Relaxed surfaces of FeSeS (P213)

Miller indices refer to the conventional cell with roughly a = 5.6 Å. A slab's termination, or an adsorbate's site, needn't be the most stable one. Unless it was free, the lattice is the bulk crystal's, which may come from another functional.

A (100) slab (8 Fe, 8 S and 8 Se atoms), relaxed in r2SCAN+rVV10:
24
Lattice="5.5689 0 0 0 5.5689 0 0 0 23.8445" pbc="T T F"
Se 0.71 3.507 7.036
S 2.105 0.729 7.15
Fe 2.795 2.678 7.811
Fe 0.116 0.005 7.902
S 4.912 2.107 8.34
Se 3.477 4.871 8.342
Se 2.106 2.113 9.874
S 0.665 4.906 9.872
Fe 5.522 2.845 10.473
Fe 2.737 5.521 10.571
Se 4.895 0.682 11.207
S 3.445 3.449 11.194
Se 0.674 3.467 12.637
S 2.124 0.665 12.65
Fe 2.831 2.737 13.274
Fe 0.047 0.061 13.371
S 4.904 2.122 13.972
Se 3.463 4.897 13.97
Se 2.092 2.086 15.503
S 0.657 4.891 15.504
Fe 5.453 2.789 15.943
Fe 2.774 5.463 16.033
S 3.464 3.513 16.694
Se 4.859 0.723 16.808

A (210) slab (20 Fe, 20 S and 20 Se atoms), relaxed in r2SCAN+rVV10:
60
Lattice="5.5689 0 0 0 12.4524 0 0 0 26.5476" pbc="T T F"
Se 5.109 4.62 7.878
S 3.287 10.738 7.891
Se 3.755 1.541 7.97
S 4.703 7.796 8.018
S 1.018 0.518 8.238
Fe 2.766 8.698 8.356
Fe 0.197 2.587 8.516
Se 2.015 6.501 8.535
Se 0.613 9.517 8.528
S 2.342 3.316 8.642
Fe 5.118 11.461 8.58
Fe 5.429 6.239 9.505
Fe 2.857 12.367 9.472
S 3.372 5.905 10.365
S 4.954 2.869 10.507
Se 3.373 9.039 10.491
Se 4.834 12.156 10.598
Fe 2.854 3.742 10.732
Fe 5.535 9.953 10.794
Se 2.136 1.529 11.096
Se 0.671 4.653 11.089
S 0.589 7.754 11.125
S 2.068 10.85 11.056
Fe 5.548 1.32 12.047
Fe 2.672 7.398 12
S 3.435 0.953 12.92
Se 4.837 7.173 12.921
Se 3.454 4.079 12.969
S 4.868 10.315 12.98
Fe 2.805 11.211 13.207
Fe 0.021 4.978 13.341
S 0.651 2.783 13.627
S 2.084 5.873 13.567
Se 2.052 9.015 13.627
Se 0.669 12.109 13.579
Fe 2.763 2.416 14.501
Fe 5.456 8.79 14.547
S 3.373 8.434 15.423
Se 4.92 2.207 15.452
S 4.852 5.338 15.491
Se 3.456 11.535 15.458
Fe 2.75 6.235 15.753
Fe 0.07 12.446 15.815
Se 2.049 4.032 15.95
S 2.169 0.867 16.04
Se 0.589 7.149 16.056
S 0.588 10.283 16.183
Fe 2.645 9.949 17.042
Fe 0.072 3.821 17.076
S 5.126 0.42 17.906
Fe 2.982 1.149 18.032
Fe 2.333 4.727 17.968
Se 3.398 6.671 18.019
Se 4.799 9.687 18.012
Fe 5.55 7.49 18.192
S 3.803 3.218 18.309
S 1.919 8.392 18.53
Se 0.971 2.194 18.577
S 0.502 5.45 18.657
Se 2.325 11.568 18.669

A (211) slab (20 Fe, 20 S and 20 Se atoms), relaxed in r2SCAN+rVV10 with the first 18 atoms held:
60
Lattice="7.8756 0 0 0 9.6456 0 0 0 25.3848" pbc="T T F"
Se 1.013 5.213 10.95
S 3.008 7.658 10.998
Fe 3.867 3.186 11.494
Fe 0 3.186 11.617
S 6.836 1.228 12.135
Se 4.893 8.428 12.087
Fe 5.977 6.401 12.631
S 0 7.658 12.609
Se 1.969 0.437 12.672
S 1.969 2.746 12.672
Se 3.938 5.213 12.705
Fe 1.969 6.517 12.672
Se 4.951 1.998 13.224
S 6.946 4.443 13.272
Fe 7.805 9.617 13.768
Fe 3.938 9.617 13.89
Se 0.955 5.213 14.36
S 2.899 7.658 14.409
S 6.932 6.845 7.31
Se 4.965 5.336 7.449
Se 3.912 2.221 7.994
S 0.079 4.302 8.025
Se 2.024 6.862 7.996
S 1.564 9.093 8.099
Fe 5.998 3.31 8.176
Fe 7.133 8.733 8.239
Fe 1.983 3.383 8.354
Se 4.822 8.529 8.585
S 6.824 1.297 8.725
Fe 7.843 6.384 9.183
Fe 3.954 6.421 9.304
Se 0.971 1.982 9.814
S 2.924 4.459 9.907
S 3.923 1.237 10.248
Fe 5.895 0.097 10.346
Se 5.91 3.69 10.405
S 5.912 5.996 10.383
Se 0.019 8.42 10.383
Fe 2.03 9.618 10.352
Se 0.026 2.011 14.91
Fe 2.053 3.163 14.885
Se 5.869 6.88 14.923
Fe 5.937 3.324 15.026
S 3.924 4.433 14.955
S 5.874 9.175 14.972
S 3.049 1.225 15.441
Se 0.99 8.427 15.484
Fe 3.812 6.394 16.093
Fe 0.001 6.378 16.161
S 6.777 4.531 16.624
Fe 1.928 0.239 16.926
Se 5.023 2.013 16.89
Fe 7.415 2.404 17.04
Fe 5.964 9.532 17.123
Se 1.763 3.453 17.23
S 1.857 5.848 17.278
Se 3.768 8.567 17.458
S 6.758 7.423 17.848
Se 5.053 5.761 17.865
S 0.045 0.543 18

A (110) slab (12 Fe, 12 S and 12 Se atoms), relaxed in r2SCAN+rVV10:
36
Lattice="5.5689 0 0 0 7.8756 0 0 0 26.0628" pbc="T T F"
S 3.056 0.029 7.244
Se 0.593 6.861 8.014
S 4.821 5.007 8.142
Fe 2.882 6.042 8.174
Fe 2.795 1.788 8.292
Se 5.049 1.953 8.866
Se 2.076 3.948 9.056
Fe 5.502 4.019 10.048
Fe 0.113 0.004 10.138
S 2.183 0.941 10.149
Se 3.511 6.931 10.142
S 3.457 3.925 10.998
S 0.684 5.91 11.103
S 4.946 1.054 12.026
Fe 2.858 1.979 11.984
Se 0.691 2.93 12.026
Fe 2.766 5.817 12.047
Se 4.926 5.906 12.989
Se 2.142 0 13.074
Fe 5.55 0.089 14.015
Se 3.475 2.977 14.036
S 2.161 4.853 14.036
Fe 0.073 3.928 14.079
S 3.469 7.872 14.96
S 0.672 1.982 15.064
S 4.967 4.965 15.914
Fe 2.897 5.902 15.925
Se 0.727 6.851 15.921
Fe 2.717 1.887 16.015
Se 4.861 1.959 17.007
Se 2.265 3.953 17.197
Fe 0.011 4.119 17.771
S 2.036 0.9 17.92
Fe 0.097 7.74 17.889
Se 3.378 6.921 18.048
S 0.272 5.877 18.819
